Relaxed structures: Fd-3m ZnGa2O4(111) on R-3m CuInO2(01-12)

2 cells of ZnGa2O4(111) on 3 of CuInO2(01-12), with [1-10] along [01-1-1]; the film is strained by +3.5% and −2.9% in the plane and −0.1% along its normal. The learned potential PET-MAD placed the film on the substrate, for up to three pairs of terminations. DFT then relaxed up to 6 Å on each side of the interface, with the rest of the substrate held and the rest of the film rigid, and the same atoms of each slab alone.

The strained slab of Fd-3m ZnGa2O4(111) alone (32 Ga, 64 O and 16 Zn atoms), relaxed in r2SCAN+rVV10:
112
Lattice="0 6.0915 0 -9.8979 0 0 0 0 32" pbc="T T F"
Ga -3.414 5.478 6.673
Zn -1.74 2.432 7.338
O -2.673 0.81 7.441
O -2.673 4.054 7.441
Zn -6.91 5.477 7.427
O -4.973 5.477 7.546
O -7.559 1.044 7.668
O -7.56 3.819 7.668
O -4.985 2.431 7.808
O -0.024 2.432 7.801
O -0.134 5.477 7.814
Ga -6.729 2.432 8.633
Ga -9.144 0.927 8.699
Ga -9.144 3.936 8.699
Ga -4.25 0.985 8.825
Ga -4.251 3.879 8.823
Ga -1.611 5.477 8.937
O -3.374 5.477 9.681
O -8.312 2.432 9.816
O -3.408 2.432 9.893
O -8.425 5.477 9.914
O -0.821 0.754 10.011
O -5.734 1.049 9.995
O -5.735 3.815 9.994
O -0.821 4.11 10.012
Zn -1.577 2.432 10.635
Zn -6.624 5.478 10.613
Ga -4.98 2.432 11.198
Ga -9.843 5.478 11.208
Zn -8.26 2.432 11.752
Zn -3.312 5.478 11.81
O -9.099 0.754 12.447
O -4.147 1.065 12.448
O -4.15 3.799 12.447
O -9.096 4.111 12.448
O -6.419 2.434 12.472
O -1.47 5.48 12.472
O -1.583 2.434 12.561
O -6.532 5.48 12.561
Ga -5.733 0.91 13.6
Ga -0.782 0.911 13.601
Ga -3.257 2.433 13.6
Ga -5.731 3.957 13.601
Ga -0.784 3.956 13.6
Ga -8.207 5.479 13.6
O -4.932 2.433 14.639
O -9.881 5.479 14.639
O -0.096 2.432 14.729
O -5.045 5.478 14.729
O -7.317 0.756 14.752
O -2.365 1.067 14.754
O -2.368 3.801 14.752
O -7.314 4.112 14.754
Zn -8.161 2.434 15.394
Zn -3.212 5.48 15.394
Ga -1.609 2.433 16
Ga -6.558 5.479 16
Zn -4.952 2.433 16.606
Zn -0.004 5.479 16.606
O -5.8 0.754 17.247
O -0.848 1.065 17.249
O -0.851 3.799 17.247
O -5.797 4.111 17.249
O -3.12 2.434 17.273
O -8.069 5.48 17.273
O -8.182 2.434 17.362
O -3.233 5.48 17.362
Ga -7.381 0.911 18.401
Ga -2.434 0.91 18.401
Ga -9.856 2.433 18.401
Ga -7.383 3.956 18.401
Ga -2.432 3.957 18.401
Ga -4.907 5.479 18.401
O -1.633 2.433 19.44
O -6.582 5.479 19.44
O -6.695 2.432 19.529
O -1.746 5.478 19.529
O -4.018 0.756 19.553
O -8.963 1.067 19.554
O -8.966 3.801 19.553
O -4.014 4.112 19.554
Zn -4.854 2.434 20.205
Zn -9.807 5.48 20.263
Ga -8.216 2.435 20.803
Ga -3.184 5.481 20.811
Zn -1.535 2.436 21.395
Zn -6.585 5.48 21.375
O -2.425 0.775 22.002
O -7.333 1.068 21.992
O -7.333 3.8 21.99
O -2.425 4.095 22.004
O -9.632 2.434 22.089
O -4.75 5.481 22.106
O -9.745 5.48 22.192
O -4.783 2.436 22.314
Ga -6.54 2.434 23.075
Ga -3.904 0.842 23.18
Ga -3.906 4.03 23.179
Ga -8.913 0.895 23.313
Ga -8.914 3.975 23.314
Ga -1.427 5.48 23.382
O -8.024 2.436 24.185
O -8.13 5.48 24.203
O -3.174 5.481 24.188
O -0.598 0.778 24.339
O -0.6 4.088 24.338
O -5.483 1.016 24.546
O -3.192 2.432 24.45
O -5.481 3.857 24.547
Zn -1.256 2.433 24.601
Zn -6.41 5.483 24.647
Ga -4.749 2.437 25.337
